Relaxed crystal structures

AuGaSiO5 (Pmma), relaxed in r2SCAN:
{"group": "Pmma", "cell": {"a": 5.369, "b": 2.987, "c": 13.135}, "sites": [["Au", "2e", 0.25, 0, 0.378], ["Ga", "2f", 0.25, 0.5, 0.7231], ["Si", "2e", 0.25, 0, 0.0675], ["O", "2a", 0, 0, 0], ["O", "2e", 0.25, 0, 0.7926], ["O", "2f", 0.25, 0.5, 0.1278], ["O", "4j", 0.0048, 0.5, 0.3803]]}

AuGaSiO5 (Pnnm), relaxed in r2SCAN:
{"group": "Pnnm", "cell": {"a": 8.034, "b": 8.768, "c": 5.979}, "sites": [["Au", "4e", 0, 0, 0.2481], ["Ga", "4g", 0.3881, 0.1406, 0.5], ["Si", "4g", 0.2699, 0.2653, 0], ["O", "4g", 0.4592, 0.3576, 0.5], ["O", "4g", 0.4558, 0.3555, 0], ["O", "4g", 0.1252, 0.4041, 0], ["O", "8h", 0.2818, 0.1696, 0.2292]]}

AuGaSiO5 (Cm), relaxed in r2SCAN:
{"group": "Cm", "cell": {"a": 16.683, "b": 5.82, "c": 5.094, "beta": 101.41}, "sites": [["Au", "4b", 0, 0.25, 0], ["Ga", "2a", 0.0994, 0, 0.5941], ["Ga", "2a", 0.4001, 0, 0.4058], ["Si", "2a", 0.6946, 0, 0.6706], ["Si", "2a", 0.8029, 0, 0.2403], ["O", "2a", 0, 0, 0.7289], ["O", "2a", 0.0617, 0, 0.2217], ["O", "2a", 0.4385, 0, 0.7786], ["O", "2a", 0.4997, 0, 0.2719], ["O", "2a", 0.7242, 0, 0.3851], ["O", "2a", 0.7732, 0, 0.9163], ["O", "4b", 0.1414, 0.2724, 0.6963], ["O", "4b", 0.3567, 0.2727, 0.3219]]}

AuGaSiO5 (Aem2), relaxed in r2SCAN:
{"group": "Aem2", "cell": {"a": 9.781, "b": 10.206, "c": 9.678}, "sites": [["Au", "4a", 0, 0, 0], ["Au", "4c", 0.0043, 0.25, 0.2509], ["Ga", "8d", 0.2162, 0.0017, 0.2436], ["Si", "8d", 0.3884, 0.1082, 0.9972], ["O", "8d", 0.1004, 0.1073, 0.3574], ["O", "8d", 0.0942, 0.8894, 0.1451], ["O", "8d", 0.2597, 0.105, 0.1027], ["O", "8d", 0.3341, 0.0878, 0.8418], ["O", "4c", 0.4619, 0.25, 1.006], ["O", "4b", 0.5, 0, 0.0417]]}

AuGaSiO5 (Pmma), relaxed in r2SCAN:
{"group": "Pmma", "cell": {"a": 10.727, "b": 2.954, "c": 6.329}, "sites": [["Ga", "2a", 0, 0, 0], ["Au", "2d", 0, 0.5, 0.5], ["Si", "2f", 0.25, 0.5, 0.1694], ["O", "2e", 0.25, 0, 0.2921], ["O", "4j", 0.1201, 0.5, 0.0363], ["O", "4i", 0.9572, 0, 0.3025]]}

AuGaSiO5 (P1), relaxed in r2SCAN:
{"group": "P1", "cell": {"a": 4.909, "b": 5.274, "c": 41.731, "alpha": 91.41, "beta": 89.9, "gamma": 90.96}, "sites": [["Ga", "1a", 0, 0.224, 0.0183], ["Ga", "1a", 0.5021, 0.724, 0.0183], ["Ga", "1a", 0.0026, 0.7765, 0.9811], ["Ga", "1a", 0.5072, 0.2761, 0.9811], ["Ga", "1a", 0.5048, 0.6467, 0.9299], ["Ga", "1a", 0.0006, 0.1481, 0.93], ["Ga", "1a", 0.5033, 0.1923, 0.8927], ["Ga", "1a", 0.0103, 0.6954, 0.8925], ["Ga", "1a", 0.5418, 0.5477, 0.8434], ["Ga", "1a", 0.9687, 0.0499, 0.8422], ["O", "1a", 0.3053, 0.0017, 0.0002], ["O", "1a", 0.2003, 0.5029, 0.0003], ["O", "1a", 0.8387, 0.8892, 0.0252], ["O", "1a", 0.6661, 0.3895, 0.0248], ["O", "1a", 0.853, 0.13, 0.972], ["O", "1a", 0.6542, 0.6297, 0.9718], ["O", "1a", 0.8105, 0.4218, 0.9111], ["O", "1a", 0.7005, 0.9226, 0.9112], ["O", "1a", 0.3522, 0.2934, 0.9381], ["O", "1a", 0.1569, 0.7949, 0.938], ["O", "1a", 0.3545, 0.5467, 0.8839], ["O", "1a", 0.1567, 0.0461, 0.8828], ["O", "1a", 0.6465, 0.215, 0.8504], ["O", "1a", 0.8614, 0.7186, 0.8504], ["O", "1a", 0.1443, 0.1526, 0.8078], ["O", "1a", 0.324, 0.6293, 0.8116], ["O", "1a", 0.784, 0.1949, 0.7255], ["O", "1a", 0.6852, 0.6915, 0.7246], ["O", "1a", 0.2099, 0.1954, 0.6448], ["O", "1a", 0.2434, 0.6961, 0.637], ["O", "1a", 0.7282, 0.1037, 0.5603], ["O", "1a", 0.7235, 0.6013, 0.5543], ["O", "1a", 0.2244, 0.0778, 0.4701], ["O", "1a", 0.2329, 0.5804, 0.4768], ["O", "1a", 0.7239, 0.1699, 0.3832], ["O", "1a", 0.7231, 0.6593, 0.3968], ["Si", "1a", 0.7972, 0.3845, 0.411], ["O", "1a", 0.1134, 0.3612, 0.4211], ["O", "1a", 0.6116, 0.3473, 0.4426], ["Si", "1a", 0.2954, 0.3423, 0.4533], ["Si", "1a", 0.2925, 0.8526, 0.4942], ["O", "1a", 0.6072, 0.8768, 0.5049], ["O", "1a", 0.106, 0.8762, 0.5259], ["Si", "1a", 0.7908, 0.8645, 0.537], ["Si", "1a", 0.79, 0.3734, 0.5781], ["O", "1a", 0.1051, 0.3929, 0.5887], ["O", "1a", 0.604, 0.3955, 0.6099], ["Si", "1a", 0.2895, 0.4202, 0.6208], ["Si", "1a", 0.2869, 0.9335, 0.6618], ["O", "1a", 0.5998, 0.9529, 0.6732], ["O", "1a", 0.0969, 0.8918, 0.6927], ["Si", "1a", 0.7881, 0.9333, 0.7048], ["Si", "1a", 0.6832, 0.4401, 0.7459], ["O", "1a", 0.3773, 0.3742, 0.7576], ["O", "1a", 0.883, 0.4977, 0.7763], ["Si", "1a", 0.1816, 0.4129, 0.7887], ["O", "1a", 0.1729, 0.1994, 0.063], ["O", "1a", 0.3343, 0.7008, 0.0637], ["Au", "1a", 0.4951, 0.3907, 0.0815], ["Au", "1a", 0.013, 0.8878, 0.082], ["O", "1a", 0.7265, 0.1134, 0.1039], ["O", "1a", 0.7897, 0.6107, 0.1039], ["Au", "1a", 0.9642, 0.3531, 0.1304], ["O", "1a", 0.1654, 0.1024, 0.1574], ["O", "1a", 0.1868, 0.5966, 0.1583], ["Au", "1a", 0.4307, 0.3461, 0.1808], ["Au", "1a", 0.9274, 0.8459, 0.1795], ["O", "1a", 0.6761, 0.0955, 0.2015], ["O", "1a", 0.6852, 0.5959, 0.2032], ["Au", "1a", 0.4527, 0.8522, 0.2286], ["O", "1a", 0.2322, 0.1163, 0.248], ["O", "1a", 0.2344, 0.6171, 0.2534], ["Au", "1a", 0.4469, 0.3589, 0.2737], ["O", "1a", 0.6688, 0.1087, 0.2993], ["O", "1a", 0.6702, 0.6106, 0.301], ["Au", "1a", 0.9184, 0.3642, 0.3228], ["Au", "1a", 0.4183, 0.8623, 0.3218], ["O", "1a", 0.1688, 0.1159, 0.3431], ["O", "1a", 0.1697, 0.6163, 0.3458], ["Au", "1a", 0.9426, 0.8802, 0.3698]]}

AuGaSiO5 (C2/m), relaxed in r2SCAN:
{"group": "C2/m", "cell": {"a": 5.655, "b": 14.737, "c": 5.193, "beta": 108.58}, "sites": [["Au", "4i", 0.1552, 0, 0.297], ["Ga", "4g", 0, 0.2136, 0], ["Si", "4h", 0, 0.3433, 0.5], ["O", "4g", 0, 0.0891, 0], ["O", "8j", 0.1347, 0.2785, 0.7668], ["O", "8j", 0.2115, 0.4034, 0.4314]]}

AuGaSiO5 (P21/m), relaxed in r2SCAN:
{"group": "P2_1/m", "cell": {"a": 9.813, "b": 2.963, "c": 7.39, "beta": 115.13}, "sites": [["Ga", "2e", 0.2798, 0.25, -0.0012], ["Si", "2e", 0.5782, 0.75, 0.3126], ["Au", "2e", 0.0672, 0.75, 0.2075], ["O", "2e", 0.5861, 0.25, 0.4202], ["O", "2e", 0.4059, 0.75, 0.1253], ["O", "2e", 0.077, 0.75, 0.8074], ["O", "2e", 0.2042, 0.25, 0.2033], ["O", "2e", 0.293, 0.25, 0.764]]}

AuGaSiO5 (P2/m), relaxed in r2SCAN:
{"group": "P2/m", "cell": {"a": 9.628, "b": 2.942, "c": 7.593, "beta": 109.61}, "sites": [["Ga", "1a", 0, 0, 0], ["Ga", "1d", 0.5, 0, 0], ["Si", "2n", 0.3124, 0.5, 0.2364], ["Au", "2n", 0.8167, 0.5, 0.2482], ["O", "2m", 0.3395, 0, 0.3425], ["O", "2n", 0.1384, 0.5, 0.1053], ["O", "2n", 0.4187, 0.5, 0.1076], ["O", "2m", 0.9552, 0, 0.2395], ["O", "2m", 0.6732, 0, 0.2358]]}

AuGaSiO5 (C2/m), relaxed in r2SCAN:
{"group": "C2/m", "cell": {"a": 14.113, "b": 2.956, "c": 9.623, "beta": 112.95}, "sites": [["Ga", "2a", 0, 0, 0], ["Ga", "2c", 0, 0, 0.5], ["Si", "4i", 0.6307, 0, 0.325], ["Au", "4i", 0.6358, 0, 0.8269], ["O", "4i", 0.1882, 0, 0.3579], ["O", "4i", 0.5594, 0, 0.1437], ["O", "4i", 0.5586, 0, 0.4234], ["O", "4i", 0.1302, 0, 0.9642], ["O", "4i", 0.1305, 0, 0.684]]}

AuGaSiO5 (Pnma), relaxed in r2SCAN:
{"group": "Pbnm", "cell": {"a": 7.513, "b": 9.838, "c": 5.939}, "sites": [["Au", "4a", 0, 0, 0], ["Ga", "4c", 0.1086, 0.3697, 0.25], ["Si", "4c", 0.1597, 0.3692, 0.75], ["O", "4c", 0.3872, 0.3919, 0.75], ["O", "4c", 0.3235, 0.4773, 0.25], ["O", "4c", 0.4174, 0.0201, 0.75], ["O", "8d", 0.1258, 0.2852, 0.5216]]}

AuGaSiO5 (C2/m), relaxed in r2SCAN+rVV10:
{"group": "C2/m", "cell": {"a": 13.732, "b": 2.957, "c": 9.596, "beta": 113.24}, "sites": [["Ga", "2a", 0, 0, 0], ["Ga", "2c", 0, 0, 0.5], ["Si", "4i", 0.6347, 0, 0.3266], ["Au", "4i", 0.6392, 0, 0.8272], ["O", "4i", 0.1935, 0, 0.3605], ["O", "4i", 0.5617, 0, 0.144], ["O", "4i", 0.5598, 0, 0.4236], ["O", "4i", 0.1332, 0, 0.9646], ["O", "4i", 0.1345, 0, 0.6846]]}

AuGaSiO5 (Pmma), relaxed in r2SCAN+rVV10:
{"group": "Pmma", "cell": {"a": 10.658, "b": 2.949, "c": 6.276}, "sites": [["Ga", "2a", 0, 0, 0], ["Au", "2d", 0, 0.5, 0.5], ["Si", "2f", 0.25, 0.5, 0.1757], ["O", "2e", 0.25, 0, 0.2999], ["O", "4j", 0.1201, 0.5, 0.0398], ["O", "4i", 0.9538, 0, 0.3027]]}

AuGaSiO5 (Pnma), relaxed in r2SCAN:
{"group": "Pnma", "cell": {"a": 9.624, "b": 2.956, "c": 12.979}, "sites": [["Ga", "4c", 0.1408, 0.25, 0.2522], ["Si", "4c", 0.3931, 0.75, 0.3808], ["Au", "4c", 0.889, 0.75, 0.386], ["O", "4c", 0.3942, 0.25, 0.4384], ["O", "4c", 0.2507, 0.75, 0.3114], ["O", "4c", 0.5309, 0.75, 0.3068], ["O", "4c", 0.0297, 0.25, 0.3821], ["O", "4c", 0.7494, 0.25, 0.3788]]}

AuGaSiO5 (Cmcm), relaxed in r2SCAN:
{"group": "Cmcm", "cell": {"a": 14.036, "b": 5.691, "c": 10.375}, "sites": [["Au", "8f", 0, 0.2991, 0.1087], ["Ga", "8g", 0.2199, 0.2879, 0.25], ["Si", "8e", 0.162, 0, 0], ["O", "8g", 0.0928, 0.3788, 0.25], ["O", "16h", 0.229, 0.0228, 0.1311], ["O", "16h", 0.1003, 0.2363, 0.9803]]}

AuGaSiO5 (P21/c), relaxed in r2SCAN:
{"group": "P2_1/c", "cell": {"a": 6.294, "b": 6.397, "c": 10.204, "beta": 114.16}, "sites": [["Au", "4e", 0.0034, 0.1356, 0.2542], ["Ga", "4e", 0.3743, 0.6474, 0.0564], ["Si", "4e", 0.4285, 0.1337, 0.1392], ["O", "4e", 0.0894, 0.6181, 0.8787], ["O", "4e", 0.3023, 0.6154, 0.2316], ["O", "4e", 0.3195, 0.5643, 0.5405], ["O", "4e", 0.321, 0.1646, 0.2606], ["O", "4e", 0.4161, 0.1563, 0.5461]]}

AuGaSiO5 (P21/c), relaxed in r2SCAN+rVV10:
{"group": "P2_1/c", "cell": {"a": 6.276, "b": 6.381, "c": 10.158, "beta": 114.12}, "sites": [["Au", "4e", 0.0036, 0.136, 0.2543], ["Ga", "4e", 0.3731, 0.647, 0.0563], ["Si", "4e", 0.4277, 0.1335, 0.1386], ["O", "4e", 0.0877, 0.6176, 0.8793], ["O", "4e", 0.3025, 0.615, 0.2319], ["O", "4e", 0.3171, 0.5642, 0.539], ["O", "4e", 0.3213, 0.1651, 0.261], ["O", "4e", 0.4156, 0.156, 0.5456]]}
